Relaxed structures: In0.75Ga0.25P/In0.625Ga0.375P on In0.75Ga0.25P(110)

Each layer is strained to the substrate's lattice, and an alloy is one quasirandom cell.

Bulk In0.625Ga0.375P, strained in its (110) plane (In0.625Ga0.375P), relaxed in r2SCAN+rVV10:
{"group": "Pm", "cell": {"a": 8.034, "b": 8.164, "c": 11.546, "beta": 90.0}, "sites": [["Ga", "1a", 0.629, 0, 0.5058], ["Ga", "1b", 0.1209, 0.5, 0.5035], ["Ga", "1b", 0.6284, 0.5, 0.5047], ["Ga", "1b", 0.63, 0.5, 0.9944], ["Ga", "2c", 0.8703, 0.2542, 0.7456], ["In", "1a", 0.1199, 0, 0.5037], ["In", "1a", 0.1206, 0, 0.9944], ["In", "1a", 0.6293, 0, 0.9949], ["In", "1b", 0.1212, 0.5, 0.9937], ["In", "2c", 0.3793, 0.2545, 0.7448], ["In", "2c", 0.3803, 0.2548, 0.2536], ["In", "2c", 0.8705, 0.2549, 0.2545], ["P", "1a", 0.3748, 0, 0.1255], ["P", "1a", 0.3876, 0, 0.6205], ["P", "1a", 0.8613, 0, 0.6347], ["P", "1a", 0.8752, 0, 0.1305], ["P", "1b", 0.3745, 0.5, 0.6114], ["P", "1b", 0.3889, 0.5, 0.1149], ["P", "1b", 0.8619, 0.5, 0.1198], ["P", "1b", 0.8744, 0.5, 0.6254], ["P", "2c", 0.1127, 0.2498, 0.8629], ["P", "2c", 0.1241, 0.2639, 0.3834], ["P", "2c", 0.6268, 0.25, 0.3933], ["P", "2c", 0.637, 0.2632, 0.873]]}

A superlattice of the two layers (20 Ga, 44 In and 64 P atoms), relaxed in r2SCAN:
128
Lattice="8.1642 0 0 0 11.546 0 0 0 32.3975" pbc="T T T"
P 6.118 9.952 0.917
P 2.048 4.348 1.025
P 6.109 4.337 1.046
In 4.081 5.831 0.982
In 8.159 5.831 1.007
P 2.041 9.952 0.95
In 4.081 11.473 1.018
In 8.16 11.47 1.002
P 0.001 1.424 3.059
In 2.057 2.905 3.102
In 6.099 2.906 3.142
In 2.058 8.626 3.132
In 6.101 8.625 3.086
P 4.07 1.338 3.171
P 4.079 7.122 3.168
P 8.162 7.159 3.186
P 2.04 4.489 5.099
P 6.123 4.525 5.132
Ga 0.02 5.811 5.125
Ga 4.062 5.799 5.125
P 6.022 10.185 5.079
In 0.02 11.516 5.121
Ga 4.065 11.519 5.125
P 2.141 10.098 5.21
P 4.083 1.373 7.035
P 0.101 7.238 7.032
P 0 1.463 7.14
In 2.063 2.907 7.085
In 6.101 2.913 7.097
P 3.988 7.203 7.053
Ga 2.067 8.621 7.086
In 6.108 8.624 7.072
P 2.047 9.946 9.078
P 2.055 4.294 9.188
P 6.115 4.325 9.185
In 0.021 5.794 9.161
In 4.068 5.796 9.188
P 6.125 10.033 9.176
In 0.024 11.498 9.167
In 4.065 11.502 9.163
P 0.011 1.418 11.244
P 4.071 1.336 11.332
In 2.061 2.894 11.285
In 6.105 2.899 11.286
P 0.004 7.16 11.319
In 2.062 8.635 11.272
In 6.108 8.633 11.284
P 4.084 7.13 11.355
P 2.045 4.505 13.252
P 6.128 4.532 13.264
Ga 0.023 5.819 13.263
Ga 4.068 5.804 13.318
P 6.023 10.171 13.291
In 0.024 11.511 13.31
Ga 4.069 11.51 13.28
P 2.151 10.082 13.371
P 4.083 1.385 15.173
In 2.083 2.943 15.249
In 6.084 2.945 15.243
P 0.103 7.24 15.171
Ga 2.085 8.595 15.249
P 0.002 1.515 15.299
P 3.991 7.13 15.319
In 6.093 8.595 15.273
P 2.044 9.967 17.198
P 2.154 4.382 17.327
P 6.011 4.421 17.298
In 0.019 5.787 17.285
Ga 4.062 5.778 17.313
P 6.13 10.057 17.339
In 0.026 11.52 17.297
In 4.065 11.513 17.295
P 0.005 1.464 19.35
P 4.08 7.061 19.327
In 2.076 8.608 19.349
In 2.079 2.93 19.407
In 6.085 2.934 19.37
P 0 7.165 19.424
In 6.086 8.604 19.404
P 4.077 1.34 19.461
P 6.123 4.546 21.355
P 2.04 4.555 21.371
Ga 4.082 5.836 21.37
Ga 8.163 5.853 21.377
P 2.147 10.08 21.433
Ga 4.08 11.484 21.395
In 8.162 11.488 21.381
P 6.014 10.083 21.468
P 4.079 1.388 23.258
In 2.078 2.945 23.325
In 6.083 2.944 23.317
P 4.083 7.229 23.346
P 8.162 7.334 23.251
Ga 2.075 8.614 23.316
Ga 6.088 8.615 23.335
P 8.163 1.511 23.355
Ga 4.081 5.818 25.318
In 8.163 5.822 25.331
P 2.038 9.97 25.268
P 6.124 9.973 25.279
In -0.001 11.492 25.331
In 4.08 11.484 25.348
P 2.153 4.435 25.361
P 6.008 4.434 25.357
P 4.08 7.06 27.348
P 8.163 1.473 27.364
In 2.08 2.944 27.424
In 6.081 2.945 27.425
In 2.075 8.601 27.41
In 6.086 8.6 27.411
P 4.08 1.341 27.5
P 8.162 7.163 27.491
P 2.04 4.542 29.418
P 6.12 4.541 29.424
Ga 4.08 5.836 29.384
Ga 8.163 5.844 29.439
Ga 4.079 11.494 29.439
In 8.162 11.499 29.393
P 2.139 10.1 29.47
P 6.02 10.103 29.462
P 4.079 1.378 31.319
P 4.079 7.31 31.28
P 8.16 7.337 31.308
Ga 6.1 8.645 31.334
P 8.162 1.463 31.397
In 2.059 2.912 31.36
In 6.101 2.912 31.37
Ga 2.056 8.648 31.353
